Relaxed structures from a DFT study of perovskite CaTiO3; (001) film clamped to the lattice of SrRuO3

They can include metastable forms, forms that only their symmetry keeps from distorting, and reference structures, such as a clean host or a free molecule. Many lattices were held, and may come from another functional. Learned potentials proposed many of the starting structures, and made any amorphous part.

A crystal, started in the perovskite structure (4 Ca, 12 O and 4 Ti atoms), loosely relaxed in PBEsol while clamped as a (001) film:
20
Lattice="3.8287 0.0016 3.7464 -3.9715 0.0016 3.7464 0 -7.8001 0" pbc="T T T"
Ca -0.079 -0.04 0.293
O 1.556 -3.853 1.719
Ti -1.91 -5.936 1.973
Ti -1.868 -2.023 1.989
O -0.074 -6.131 2.286
O -1.773 -3.856 2.341
O -0.05 -1.632 2.253
Ca -3.82 -3.953 3.625
Ca 0.203 -3.935 3.695
O -2.409 -6.121 3.83
O 2.159 -5.459 3.835
O 2.194 -2.248 3.829
O -2.331 -1.573 3.823
Ca -0.193 -0.051 3.965
O 1.661 -7.751 5.332
O -0.137 -5.521 5.393
O -0.115 -2.236 5.384
Ti -1.949 -5.905 5.705
Ti -1.965 -2.045 5.661
O -1.689 -7.748 5.929

A crystal, started in the perovskite structure (CaTiO3), loosely relaxed in PBEsol while clamped as a (001) film:
{"group": "P2_1", "cell": {"a": 5.358, "b": 7.8, "c": 5.454, "beta": 92.34}, "sites": [["Ca", "2a", 0.0144, 0.4779, 0.54], ["Ca", "2a", 0.494, 0.4808, 0.0417], ["O", "2a", 0.0769, 0.9941, 0.0256], ["O", "2a", 0.1991, 0.702, 0.3011], ["O", "2a", 0.2197, 0.2899, 0.2791], ["O", "2a", 0.2854, 0.7037, 0.7992], ["O", "2a", 0.2967, 0.2805, 0.7818], ["O", "2a", 0.421, 0.9961, 0.515], ["Ti", "2a", 0.0053, 0.7266, 0.9956], ["Ti", "2a", 0.4905, 0.2301, 0.5076]]}

A crystal, started in the perovskite structure (CaTiO3), relaxed in PBEsol while clamped as a (001) film:
{"group": "Pmn2_1", "cell": {"a": 7.487, "b": 5.516, "c": 5.516}, "sites": [["Ca", "2a", 0, 0.2107, 0.4943], ["Ca", "2a", 0, 0.7023, 0.9819], ["O", "2a", 0, 0.2743, 0.0836], ["O", "2a", 0, 0.7702, 0.4238], ["O", "4b", 0.2072, 0.457, 0.7157], ["O", "4b", 0.2086, 0.9616, 0.7945], ["Ti", "4b", 0.2457, 0.2444, 0.9748]]}

A crystal, started in the perovskite structure (CaTiO3), relaxed in r2SCAN+rVV10 while clamped as a (001) film:
{"group": "Pmn2_1", "cell": {"a": 7.495, "b": 5.529, "c": 5.529}, "sites": [["Ca", "2a", 0, 0.2126, 0.4939], ["Ca", "2a", 0, 0.704, 0.9828], ["O", "2a", 0, 0.273, 0.0818], ["O", "2a", 0, 0.7691, 0.4245], ["O", "4b", 0.2081, 0.4576, 0.7163], ["O", "4b", 0.2093, 0.9627, 0.7937], ["Ti", "4b", 0.2459, 0.2447, 0.9753]]}

A crystal, started in the perovskite structure (CaTiO3), relaxed in LDA while clamped as a (001) film:
{"group": "Pmn2_1", "cell": {"a": 7.407, "b": 5.465, "c": 5.465}, "sites": [["Ca", "2a", 0, 0.2084, 0.4975], ["Ca", "2a", 0, 0.7026, 0.9828], ["O", "2a", 0, 0.2748, 0.086], ["O", "2a", 0, 0.7709, 0.419], ["O", "4b", 0.2058, 0.459, 0.7147], ["O", "4b", 0.2068, 0.9623, 0.7913], ["Ti", "4b", 0.2462, 0.2457, 0.9782]]}
